Relaxed crystal structures

Sr3EuSn12O16 (P-6), relaxed in r2SCAN:
{"group": "P-6", "cell": {"a": 7.49, "c": 11.924}, "sites": [["Eu", "1c", "1/3", "2/3", 0], ["Sr", "1d", "1/3", "2/3", 0.5], ["Sr", "2i", "2/3", "1/3", 0.2514], ["Sn", "3j", 0.3412, 0.1585, 0], ["Sn", "3k", 0.3423, 0.1674, 0.5], ["Sn", "6l", 0.1643, 0.3424, 0.2504], ["O", "1e", "2/3", "1/3", 0], ["O", "1f", "2/3", "1/3", 0.5], ["O", "2h", "1/3", "2/3", 0.2588], ["O", "6l", 0.3893, -0.0078, 0.1238], ["O", "6l", 0.3899, 0.0055, 0.3742]]}

Sr3EuSn12O16 (P-6), relaxed in r2SCANh:
{"group": "P-6", "cell": {"a": 7.485, "c": 11.907}, "sites": [["Eu", "1c", "1/3", "2/3", 0], ["Sr", "1d", "1/3", "2/3", 0.5], ["Sr", "2i", "2/3", "1/3", 0.251], ["Sn", "3j", 0.3423, 0.1591, 0], ["Sn", "3k", 0.3433, 0.1671, 0.5], ["Sn", "6l", 0.1638, 0.3432, 0.2506], ["O", "1e", "2/3", "1/3", 0], ["O", "1f", "2/3", "1/3", 0.5], ["O", "2h", "1/3", "2/3", 0.2581], ["O", "6l", 0.3889, -0.0058, 0.1243], ["O", "6l", 0.3893, 0.0048, 0.3744]]}

KSr2GdSn12O16 (P3), relaxed in r2SCAN:
{"group": "P3", "cell": {"a": 7.577, "c": 11.932}, "sites": [["K", "1a", 0, 0, 0], ["Sr", "1b", "1/3", "2/3", 0.2347], ["Sr", "1b", "1/3", "2/3", 0.7572], ["Gd", "1a", 0, 0, 0.4816], ["Sn", "3d", 0.0101, 0.5003, 0.9918], ["Sn", "3d", 0.0118, 0.4775, 0.5009], ["Sn", "3d", 0.3119, 0.1596, 0.7459], ["Sn", "3d", 0.3238, 0.1419, 0.2434], ["O", "1a", 0, 0, 0.2592], ["O", "1a", 0, 0, 0.7765], ["O", "1b", "1/3", "2/3", 0.5348], ["O", "1b", "1/3", "2/3", 0.99], ["O", "3d", 0.0207, 0.2525, 0.5983], ["O", "3d", 0.0575, 0.3656, 0.852], ["O", "3d", 0.0664, 0.3526, 0.123], ["O", "3d", 0.0747, 0.3386, 0.3703]]}

Sr3GdSn12O15N (P3), relaxed in r2SCAN:
{"group": "P3", "cell": {"a": 7.623, "c": 11.815}, "sites": [["Sr", "1a", 0, 0, 0.995], ["Sr", "1b", "1/3", "2/3", 0.231], ["Sr", "1b", "1/3", "2/3", 0.7573], ["Gd", "1a", 0, 0, 0.4869], ["Sn", "3d", 0.008, 0.49, 0.9928], ["Sn", "3d", 0.0181, 0.4953, 0.4956], ["Sn", "3d", 0.3153, 0.1577, 0.7403], ["Sn", "3d", 0.3149, 0.1386, 0.2485], ["N", "1a", 0, 0, 0.2856], ["O", "1a", 0, 0, 0.7729], ["O", "1b", "1/3", "2/3", 0.5418], ["O", "1b", "1/3", "2/3", -0.0004], ["O", "3d", 0.02, 0.2598, 0.5929], ["O", "3d", 0.0607, 0.3594, 0.8516], ["O", "3d", 0.0495, 0.3075, 0.1062], ["O", "3d", 0.0923, 0.386, 0.3581]]}

Sr4GdSn11O16 (P1), relaxed in r2SCAN:
{"group": "P1", "cell": {"a": 7.84, "b": 7.497, "c": 11.923, "alpha": 89.4, "beta": 90.21, "gamma": 121.81}, "sites": [["Sr", "1a", 0.3333, 0.6667, 0], ["Sr", "1a", 0.3312, 0.6142, 0.4961], ["Sr", "1a", 0.6696, 0.268, 0.2484], ["Sr", "1a", 0.6503, 0.2624, 0.738], ["Gd", "1a", 0.3668, 0.1686, -0.0028], ["Sn", "1a", 0.8594, 0.1511, 0.0006], ["Sn", "1a", 0.8062, 0.6156, -0.002], ["Sn", "1a", 0.3488, 0.1151, 0.4994], ["Sn", "1a", 0.8322, 0.1294, 0.5014], ["Sn", "1a", 0.8063, 0.6132, 0.4979], ["Sn", "1a", 0.1515, 0.2901, 0.2457], ["Sn", "1a", 0.6414, 0.7506, 0.2424], ["Sn", "1a", 0.1729, 0.7779, 0.256], ["Sn", "1a", 0.131, 0.2792, 0.7596], ["Sn", "1a", 0.6333, 0.7386, 0.7548], ["Sn", "1a", 0.1697, 0.7746, 0.7475], ["O", "1a", 0.6896, 0.301, 0.0341], ["O", "1a", 0.6705, 0.2844, 0.5178], ["O", "1a", 0.3339, 0.6156, 0.2739], ["O", "1a", 0.3229, 0.6084, 0.7796], ["O", "1a", 0.3509, 0.945, 0.1231], ["O", "1a", 0.0402, 0.3863, 0.1173], ["O", "1a", 0.558, 0.5504, 0.1029], ["O", "1a", 0.3968, -0.0318, 0.3701], ["O", "1a", 0.9713, 0.3174, 0.3639], ["O", "1a", 0.6185, 0.5324, 0.359], ["O", "1a", 0.3723, 0.9193, 0.6174], ["O", "1a", 0.0298, 0.3517, 0.6132], ["O", "1a", 0.5801, 0.5598, 0.6139], ["O", "1a", 0.3743, -0.0211, 0.8656], ["O", "1a", 0.9355, 0.3275, 0.8535], ["O", "1a", 0.595, 0.4984, 0.8667]]}

NaSr2GdSn12O16 (Pm), relaxed in r2SCAN:
{"group": "Pm", "cell": {"a": 7.583, "b": 11.859, "c": 7.61, "beta": 119.88}, "sites": [["Na", "1a", 0, 0, 0], ["Sr", "2c", 0.3745, 0.2408, 0.6775], ["Gd", "1b", 0.0364, 0.5, 0.0057], ["Sn", "1a", 0.0521, 0, 0.5064], ["Sn", "1a", 0.5189, 0, 0.9942], ["Sn", "1a", 0.5369, 0, 0.5208], ["Sn", "1b", 0.0439, 0.5, 0.5548], ["Sn", "1b", 0.487, 0.5, 0.4633], ["Sn", "1b", 0.5754, 0.5, 0.997], ["Sn", "2c", 0.3497, 0.2389, 0.1671], ["Sn", "2c", 0.8773, 0.2411, 0.1618], ["Sn", "2c", 0.8842, 0.2402, 0.6941], ["O", "1a", 0.3717, 0, 0.6755], ["O", "1b", 0.3695, 0.5, 0.6718], ["O", "2c", 0.0365, 0.2043, 0.0072], ["O", "2c", 0.0777, 0.3834, 0.7749], ["O", "2c", 0.1005, 0.137, 0.6949], ["O", "2c", 0.2675, 0.3833, 0.2767], ["O", "2c", 0.3476, 0.137, 0.3832], ["O", "2c", 0.6677, 0.1338, 0.9479], ["O", "2c", 0.7624, 0.3828, 0.9646]]}

CsSr2GdSn12O16 (P3), relaxed in r2SCAN:
{"group": "P3", "cell": {"a": 7.668, "c": 12.038}, "sites": [["Cs", "1a", 0, 0, 0.0019], ["Sr", "1b", "1/3", "2/3", 0.239], ["Sr", "1b", "1/3", "2/3", 0.7604], ["Gd", "1a", 0, 0, 0.4878], ["Sn", "3d", 0.0133, 0.5007, 0.9923], ["Sn", "3d", 0.0169, 0.4828, 0.502], ["Sn", "3d", 0.3122, 0.1562, 0.7439], ["Sn", "3d", 0.3234, 0.1316, 0.2493], ["O", "1a", 0, 0, 0.2713], ["O", "1a", 0, 0, 0.7641], ["O", "1b", "1/3", "2/3", 0.5409], ["O", "1b", "1/3", "2/3", 0.9856], ["O", "3d", 0.0178, 0.2532, 0.5959], ["O", "3d", 0.0566, 0.3661, 0.8507], ["O", "3d", 0.0694, 0.3655, 0.1282], ["O", "3d", 0.0844, 0.354, 0.371]]}

RbSr2GdSn12O16 (P3), relaxed in r2SCAN:
{"group": "P3", "cell": {"a": 7.629, "c": 11.991}, "sites": [["Gd", "1b", "1/3", "2/3", 0.007], ["Rb", "1c", "2/3", "1/3", 0.2472], ["Sr", "1b", "1/3", "2/3", 0.4892], ["Sr", "1c", "2/3", "1/3", 0.7361], ["Sn", "3d", 0.3442, 0.1301, 0.9923], ["Sn", "3d", 0.1703, 0.3481, 0.2518], ["Sn", "3d", 0.3464, 0.1671, 0.4986], ["Sn", "3d", 0.1774, 0.3546, 0.7436], ["O", "1c", "2/3", "1/3", 0.9713], ["O", "1b", "1/3", "2/3", 0.2607], ["O", "1c", "2/3", "1/3", 0.4973], ["O", "1b", "1/3", "2/3", 0.7043], ["O", "3d", 0.3754, 0.9521, 0.1129], ["O", "3d", 0.369, 0.9764, 0.385], ["O", "3d", 0.3936, 0.0325, 0.6372], ["O", "3d", 0.3661, 0.9273, 0.8841]]}

RbSr2CmSn12O16 (P3), relaxed in r2SCAN:
{"group": "P3", "cell": {"a": 7.63, "c": 11.988}, "sites": [["Cm", "1b", "1/3", "2/3", 0.0111], ["Rb", "1c", "2/3", "1/3", 0.2468], ["Sr", "1b", "1/3", "2/3", 0.492], ["Sr", "1c", "2/3", "1/3", 0.7368], ["Sn", "3d", 0.3441, 0.1361, 0.9917], ["Sn", "3d", 0.1686, 0.3465, 0.2518], ["Sn", "3d", 0.3465, 0.1645, 0.498], ["Sn", "3d", 0.1759, 0.3537, 0.7443], ["O", "1c", "2/3", "1/3", 0.9702], ["O", "1b", "1/3", "2/3", 0.2497], ["O", "1c", "2/3", "1/3", 0.4958], ["O", "1b", "1/3", "2/3", 0.707], ["O", "3d", 0.3762, 0.9629, 0.1141], ["O", "3d", 0.3692, 0.9714, 0.3855], ["O", "3d", 0.3947, 0.0314, 0.6368], ["O", "3d", 0.3667, 0.9326, 0.8842]]}

RbSr2GdSn12O16 (P3), relaxed in r2SCANh:
{"group": "P3", "cell": {"a": 7.622, "c": 11.983}, "sites": [["Gd", "1b", "1/3", "2/3", 0.0063], ["Rb", "1c", "2/3", "1/3", 0.2473], ["Sr", "1b", "1/3", "2/3", 0.4892], ["Sr", "1c", "2/3", "1/3", 0.7364], ["Sn", "3d", 0.345, 0.1294, 0.9927], ["Sn", "3d", 0.1703, 0.3492, 0.2522], ["Sn", "3d", 0.3474, 0.167, 0.4985], ["Sn", "3d", 0.1764, 0.3551, 0.7432], ["O", "1c", "2/3", "1/3", 0.9724], ["O", "1b", "1/3", "2/3", 0.2615], ["O", "1c", "2/3", "1/3", 0.4969], ["O", "1b", "1/3", "2/3", 0.7044], ["O", "3d", 0.3743, 0.9508, 0.1128], ["O", "3d", 0.3687, 0.9764, 0.3852], ["O", "3d", 0.3938, 0.0331, 0.6371], ["O", "3d", 0.3656, 0.9277, 0.8839]]}

RbSr2GdSn12O16 (P1), relaxed in r2SCAN:
{"group": "P1", "cell": {"a": 7.8, "b": 7.574, "c": 11.941, "alpha": 89.73, "beta": 90.25, "gamma": 119.86}, "sites": [["Sn", "1a", 0.34, 0.73, 0.99], ["Rb", "1a", 0.2677, 0.5411, 0.4896], ["Sr", "1a", 0.5821, 0.1983, 0.2495], ["Sr", "1a", 0.6037, 0.1945, 0.7205], ["Gd", "1a", 0.3289, 0.171, 0.9934], ["Sn", "1a", 0.7809, 0.0537, 0.9848], ["Sn", "1a", 0.7754, 0.5372, 0.9968], ["Sn", "1a", 0.2846, 0.0449, 0.4884], ["Sn", "1a", 0.7675, 0.0496, 0.4767], ["Sn", "1a", 0.745, 0.5296, 0.4863], ["Sn", "1a", 0.1096, 0.2152, 0.2412], ["Sn", "1a", 0.5643, 0.6701, 0.2283], ["Sn", "1a", 0.1131, 0.7176, 0.2386], ["Sn", "1a", 0.0739, 0.2158, 0.739], ["Sn", "1a", 0.5714, 0.6459, 0.7528], ["Sn", "1a", 0.13, 0.7272, 0.7416], ["O", "1a", 0.6837, 0.2394, 0.0444], ["O", "1a", 0.6026, 0.2044, 0.4814], ["O", "1a", 0.2511, 0.5358, 0.2285], ["O", "1a", 0.2619, 0.5359, 0.7477], ["O", "1a", 0.3042, 0.9149, 0.1101], ["O", "1a", 0.0499, 0.1658, 0.0615], ["O", "1a", 0.5323, 0.4523, 0.1087], ["O", "1a", 0.3193, 0.8884, 0.356], ["O", "1a", 0.8901, 0.2253, 0.3302], ["O", "1a", 0.5517, 0.4789, 0.3538], ["O", "1a", 0.3301, 0.8945, 0.6208], ["O", "1a", 0.9189, 0.2437, 0.6079], ["O", "1a", 0.5541, 0.4656, 0.6215], ["O", "1a", 0.3283, 0.9311, 0.8692], ["O", "1a", 0.8709, 0.2236, 0.8444], ["O", "1a", 0.5523, 0.4174, 0.8689]]}
